Relaxed structures: AgIn5S4Se4

In AgIn5S4Se4, every Ag atom was replaced by Cu or Au. Each began in the structure of AgIn5S4Se4, and the atoms and the lattice relaxed within its symmetry.

AgIn5S4Se4 (P-42m), relaxed in PBEsol:
{"group": "P-42m", "cell": {"a": 5.694, "c": 11.409}, "sites": [["Ag", "1a", 0, 0, 0], ["In", "1b", 0.5, 0.5, 0.5], ["In", "4m", 0, 0.5, 0.2553], ["S", "4n", 0.2324, 0.2324, 0.6081], ["Se", "4n", 0.2764, 0.2764, 0.119]]}

CuIn5S4Se4 (P-42m), relaxed in PBEsol:
{"group": "P-42m", "cell": {"a": 5.673, "c": 11.178}, "sites": [["Cu", "1a", 0, 0, 0], ["In", "1b", 0.5, 0.5, 0.5], ["In", "4m", 0, 0.5, 0.2475], ["S", "4n", 0.2338, 0.2338, 0.6127], ["Se", "4n", 0.2607, 0.2607, 0.1058]]}

AuIn5S4Se4 (P-42m), relaxed in PBEsol (doubtful: two programs disagree under PBEsol):
{"group": "P-42m", "cell": {"a": 5.687, "c": 11.342}, "sites": [["Au", "1a", 0, 0, 0], ["In", "1b", 0.5, 0.5, 0.5], ["In", "4m", 0, 0.5, 0.2537], ["S", "4n", 0.2318, 0.2318, 0.6088], ["Se", "4n", 0.2771, 0.2771, 0.1152]]}

AuIn5S4Se4 (P-42m), held on the lattice of AgIn5S4Se4, relaxed in r2SCAN:
{"group": "P-42m", "cell": {"a": 5.748, "c": 11.688}, "sites": [["Au", "1a", 0, 0, 0], ["In", "1b", 0.5, 0.5, 0.5], ["In", "4m", 0, 0.5, 0.2555], ["S", "4n", 0.2386, 0.2386, 0.6112], ["Se", "4n", 0.2697, 0.2697, 0.1228]]}

AuIn5S4Se4 (P-42m), held on the lattice of AgIn5S4Se4, relaxed in PBEsol:
{"group": "P-42m", "cell": {"a": 5.694, "c": 11.409}, "sites": [["Au", "1a", 0, 0, 0], ["In", "1b", 0.5, 0.5, 0.5], ["In", "4m", 0, 0.5, 0.2538], ["S", "4n", 0.2328, 0.2328, 0.6093], ["Se", "4n", 0.2759, 0.2759, 0.116]]}
